Relaxed point defects in InAsMgTe (Pca21)

Each is one defect in a periodic cell, named by the atoms that it adds and removes. Nearby atoms may have rearranged, and its site needn't be the most stable one. Unless it was free, the lattice is the bulk crystal's, which may come from another functional.

One Te vacancy (As16In16Mg16Te15), relaxed in r2SCAN+rVV10:
63
Lattice="-7.6093 -8.9466 7.1827 0 -17.8932 14.3653 15.2187 17.8932 0" pbc="T T T"
As 8.221 7.747 2.641
As 0.587 -0.937 2.76
Mg -0.576 -3.132 3.521
Mg 2.735 3.06 3.507
Mg 6.909 5.64 3.492
Mg 10.957 12.228 3.54
In 10.63 8.052 3.659
Te -4.293 -5.686 6.344
Te -0.598 -3.238 6.318
As 3.16 -1.154 6.26
As 6.956 1.155 6.28
Te 3.179 3.243 6.299
Te 7.041 5.698 6.288
As 10.778 7.787 6.272
As 14.569 10.057 6.284
Mg 0.548 -5.67 7.08
Mg 4.343 -3.28 7.117
Mg 8.16 3.288 7.134
Mg 12.015 5.651 7.072
In 0.731 -0.818 7.201
In 4.529 0.851 7.223
In -3.056 -8.136 7.289
In 8.394 8.047 7.339
Te -3.178 -12.24 9.87
As 0.733 -9.973 9.9
As -3.237 -7.805 9.895
Te 0.56 -5.66 9.873
Te 4.39 -3.302 9.912
As 8.259 -1.125 9.862
As 4.421 1.095 9.851
Te 8.147 3.311 9.93
Mg -0.534 -12.075 10.744
Mg 3.24 -5.743 10.685
Mg 10.85 3.239 10.669
In -4.563 -9.886 10.805
In 3.222 -9.684 10.828
In -0.775 -8.019 10.833
Mg 7.014 -3.203 10.754
In 6.844 0.872 10.843
In 10.681 -0.895 10.86
Mg 0.591 -14.635 13.228
As 3.202 -10.047 13.447
As 7.017 -7.755 13.392
Te -4.381 -14.632 13.461
Te 3.219 -5.695 13.488
Te 7.121 -3.316 13.518
As 10.81 -1.087 13.488
As 14.571 1.046 13.481
Te -0.572 -12.162 13.556
Mg 11.975 -3.273 14.254
Mg 4.356 -12.173 14.366
In 0.794 -9.751 14.421
In 4.627 -8.058 14.387
In -3.059 -16.969 14.527
Mg 8.182 -5.745 14.475
In 8.388 -0.853 14.452
Te -3.241 -21.119 17.047
As 4.446 -7.856 17.019
As -2.875 -16.658 17.118
Te 4.153 -12.383 17.152
Te 8.187 -5.671 17.309
In -0.189 -16.286 17.851
In 6.813 -8.216 18.061
